Relaxed structures from a DFT study of these cases:
- Ti (P63/mmc)
- pseudomorphic Ti on Pt(100)

They can include metastable forms and reference structures, such as a clean host or a free molecule. Learned potentials proposed many of the starting structures, and made any amorphous part.

Whole layers (Pt9Ti, net moment 2.9 μB), relaxed in r2SCAN+rVV10 with the first 2 atoms held:
10
Lattice="2.7759 0 0 0 2.7759 0 0 0 37.7" pbc="T T F"
Pt 0 0 2
Pt 1.388 1.388 3.963
Pt 0 0 5.915
Pt 1.388 1.388 7.879
Pt 2.775 2.775 9.845
Pt 1.387 1.387 11.805
Pt 2.775 2.775 13.768
Pt 1.387 1.387 15.738
Pt 2.774 2.774 17.846
Ti 1.386 1.386 19.608

Whole layers (Pt9Ti, net moment 0.8 μB), relaxed in PBEsol with the first 2 atoms held:
10
Lattice="2.7707 0 0 0 2.7707 0 0 0 37.6299" pbc="T T F"
Pt 0 0 1.996
Pt 1.385 1.385 3.955
Pt 0 0 5.902
Pt 1.385 1.385 7.861
Pt 0 0 9.822
Pt 1.386 1.386 11.779
Pt 0 0 13.738
Pt 1.386 1.386 15.698
Pt 0 0 17.774
Ti 1.386 1.386 19.576

Whole layers (Pt9Ti, net moment 1 μB), relaxed in rev-vdW-DF2 with the first 2 atoms held:
10
Lattice="2.7964 0 0 0 2.7964 0 0 0 37.9786" pbc="T T F"
Pt 0 0 2.015
Pt 1.398 1.398 3.992
Pt 0 0 5.957
Pt 1.398 1.398 7.933
Pt 0 0 9.912
Pt 1.398 1.398 11.887
Pt 0 0 13.865
Pt 1.398 1.398 15.844
Pt 0 0 17.951
Ti 1.398 1.398 19.745

Whole layers (Pt9Ti, net moment 1.7 μB), relaxed in RPBE with the first 2 atoms held:
10
Lattice="2.8235 0 0 0 2.8235 0 0 0 38.3462" pbc="T T F"
Pt 0 0 2.034
Pt 1.412 1.412 4.031
Pt 2.823 2.823 6.013
Pt 1.411 1.411 8.009
Pt 2.823 2.823 10.008
Pt 1.411 1.411 12.002
Pt 2.822 2.822 13.999
Pt 1.41 1.41 15.998
Pt 2.821 2.821 18.144
Ti 1.409 1.409 19.919

Whole layers (Pt9Ti2, net moment 0.7 μB), relaxed in r2SCAN+rVV10 with the first 2 atoms held:
11
Lattice="2.7759 0 0 0 2.7759 0 0 0 37.7" pbc="T T F"
Pt 0 0 2
Pt 1.388 1.388 3.963
Pt 0 0 5.915
Pt 1.389 1.389 7.881
Pt 0.002 0.002 9.848
Pt 1.391 1.391 11.809
Pt 0.003 0.003 13.769
Pt 1.392 1.392 15.737
Pt 0.005 0.005 17.815
Ti 1.393 1.393 19.707
Ti 0.004 0.004 21.714

Whole layers (Pt9Ti2, net moment 0.4 μB), relaxed in PBEsol with the first 2 atoms held:
11
Lattice="2.7707 0 0 0 2.7707 0 0 0 37.6299" pbc="T T F"
Pt 0 0 1.996
Pt 1.385 1.385 3.955
Pt 0 0 5.903
Pt 1.386 1.386 7.862
Pt 0.002 0.002 9.824
Pt 1.387 1.387 11.782
Pt 0.003 0.003 13.74
Pt 1.389 1.389 15.7
Pt 0.004 0.004 17.767
Ti 1.39 1.39 19.648
Ti 0.005 0.005 21.589

Whole layers (Pt9Ti2, net moment 0.4 μB), relaxed in rev-vdW-DF2 with the first 2 atoms held:
11
Lattice="2.7964 0 0 0 2.7964 0 0 0 37.9786" pbc="T T F"
Pt 0 0 2.015
Pt 1.398 1.398 3.992
Pt 0 0 5.957
Pt 1.398 1.398 7.935
Pt 2.796 2.796 9.915
Pt 1.397 1.397 11.891
Pt 2.795 2.795 13.867
Pt 1.397 1.397 15.845
Pt 2.795 2.795 17.942
Ti 1.396 1.396 19.815
Ti 2.794 2.794 21.755

Whole layers (Pt9Ti2, net moment 0.5 μB), relaxed in RPBE with the first 2 atoms held:
11
Lattice="2.8235 0 0 0 2.8235 0 0 0 38.3462" pbc="T T F"
Pt 0 0 2.034
Pt 1.412 1.412 4.031
Pt 0 0 6.013
Pt 1.412 1.412 8.01
Pt 2.823 2.823 10.01
Pt 1.411 1.411 12.005
Pt 2.823 2.823 13.999
Pt 1.411 1.411 15.997
Pt 2.823 2.823 18.119
Ti 1.411 1.411 20.018
Ti 2.823 2.823 21.999

Whole layers (Pt9Ti3, net moment 0.4 μB), relaxed in PBEsol with the first 2 atoms held:
12
Lattice="2.7707 0 0 0 2.7707 0 0 0 37.6299" pbc="T T F"
Pt 0 0 1.996
Pt 1.385 1.385 3.955
Pt 0 0 5.902
Pt 1.385 1.385 7.861
Pt 0 0 9.822
Pt 1.385 1.385 11.78
Pt 0 0 13.737
Pt 1.385 1.385 15.7
Pt 0 0 17.768
Ti 1.385 1.385 19.62
Ti 0 0 21.782
Ti 1.385 1.385 23.741

Whole layers (Pt9Ti3, net moment 0.3 μB), relaxed in rev-vdW-DF2 with the first 2 atoms held:
12
Lattice="2.7964 0 0 0 2.7964 0 0 0 37.9786" pbc="T T F"
Pt 0 0 2.015
Pt 1.398 1.398 3.992
Pt 0 0 5.957
Pt 1.398 1.398 7.934
Pt 0 0 9.913
Pt 1.398 1.398 11.889
Pt 0 0 13.864
Pt 1.398 1.398 15.846
Pt 0 0 17.943
Ti 1.398 1.398 19.794
Ti 0 0 21.944
Ti 1.398 1.398 23.912

Whole layers (Pt9Ti3, net moment 0.5 μB), relaxed in RPBE with the first 2 atoms held:
12
Lattice="2.8235 0 0 0 2.8235 0 0 0 38.3462" pbc="T T F"
Pt 0 0 2.034
Pt 1.412 1.412 4.031
Pt 0 0 6.014
Pt 1.411 1.411 8.01
Pt 2.823 2.823 10.009
Pt 1.411 1.411 12.004
Pt 2.823 2.823 13.997
Pt 1.411 1.411 16
Pt 2.822 2.822 18.123
Ti 1.41 1.41 19.997
Ti 2.821 2.821 22.225
Ti 1.409 1.409 24.228

Whole layers (Pt9Ti3, net moment 0.4 μB), relaxed in r2SCAN+rVV10 with the first 2 atoms held:
12
Lattice="2.7759 0 0 0 2.7759 0 0 0 37.7" pbc="T T F"
Pt 0 0 2
Pt 1.388 1.388 3.963
Pt 0 0 5.915
Pt 1.388 1.388 7.88
Pt 0 0 9.847
Pt 1.388 1.388 11.807
Pt 0 0 13.767
Pt 1.388 1.388 15.74
Pt 0 0 17.823
Ti 1.388 1.388 19.672
Ti 0.001 0.001 22.053
Ti 1.389 1.389 24.078

Whole layers (Pt9Ti3, net moment 2.5 μB), relaxed in r2SCAN+rVV10 with the first 2 atoms held:
12
Lattice="2.7759 0 0 0 2.7759 0 0 0 37.7" pbc="T T F"
Pt 0 0 2
Pt 1.388 1.388 3.963
Pt 0 0 5.915
Pt 1.388 1.388 7.88
Pt 0 0 9.847
Pt 1.388 1.388 11.807
Pt 0.001 0.001 13.767
Pt 1.389 1.389 15.74
Pt 0.001 0.001 17.823
Ti 1.389 1.389 19.674
Ti 2.775 2.775 22.05
Ti 1.387 1.387 24.073

Whole layers (Pt9Ti, net moment 0.3 μB), relaxed in r2SCAN+rVV10 with the first 2 atoms held:
10
Lattice="2.7759 0 0 0 2.7759 0 0 0 37.7" pbc="T T F"
Pt 0 0 2
Pt 1.388 1.388 3.963
Pt 0 0 5.913
Pt 1.388 1.388 7.872
Pt 0 0 9.832
Pt 1.389 1.389 11.796
Pt 0.001 0.001 13.774
Pt 1.389 1.389 15.86
Ti 0.002 0.002 17.71
Pt 1.39 1.39 19.486

Whole layers (Pt9Ti), relaxed in PBEsol with the first 2 atoms held:
10
Lattice="2.7707 0 0 0 2.7707 0 0 0 37.6299" pbc="T T F"
Pt 0 0 1.996
Pt 1.385 1.385 3.955
Pt 0 0 5.901
Pt 1.385 1.385 7.857
Pt 0 0 9.814
Pt 1.385 1.385 11.772
Pt 0 0 13.742
Pt 1.385 1.385 15.814
Ti 2.77 2.77 17.665
Pt 1.385 1.385 19.433

Whole layers (Pt9Ti), relaxed in rev-vdW-DF2 with the first 2 atoms held:
10
Lattice="2.7964 0 0 0 2.7964 0 0 0 37.9786" pbc="T T F"
Pt 0 0 2.015
Pt 1.398 1.398 3.992
Pt 0 0 5.956
Pt 1.398 1.398 7.93
Pt 0 0 9.905
Pt 1.399 1.399 11.882
Pt 0 0 13.872
Pt 1.399 1.399 15.971
Ti 0.001 0.001 17.822
Pt 1.399 1.399 19.6

Whole layers (Pt9Ti, net moment 0.3 μB), relaxed in RPBE with the first 2 atoms held:
10
Lattice="2.8235 0 0 0 2.8235 0 0 0 38.3462" pbc="T T F"
Pt 0 0 2.034
Pt 1.412 1.412 4.031
Pt 0 0 6.013
Pt 1.412 1.412 8.005
Pt 0 0 10
Pt 1.412 1.412 11.996
Pt 0 0 14.005
Pt 1.412 1.412 16.131
Ti 0 0 17.998
Pt 1.412 1.412 19.794
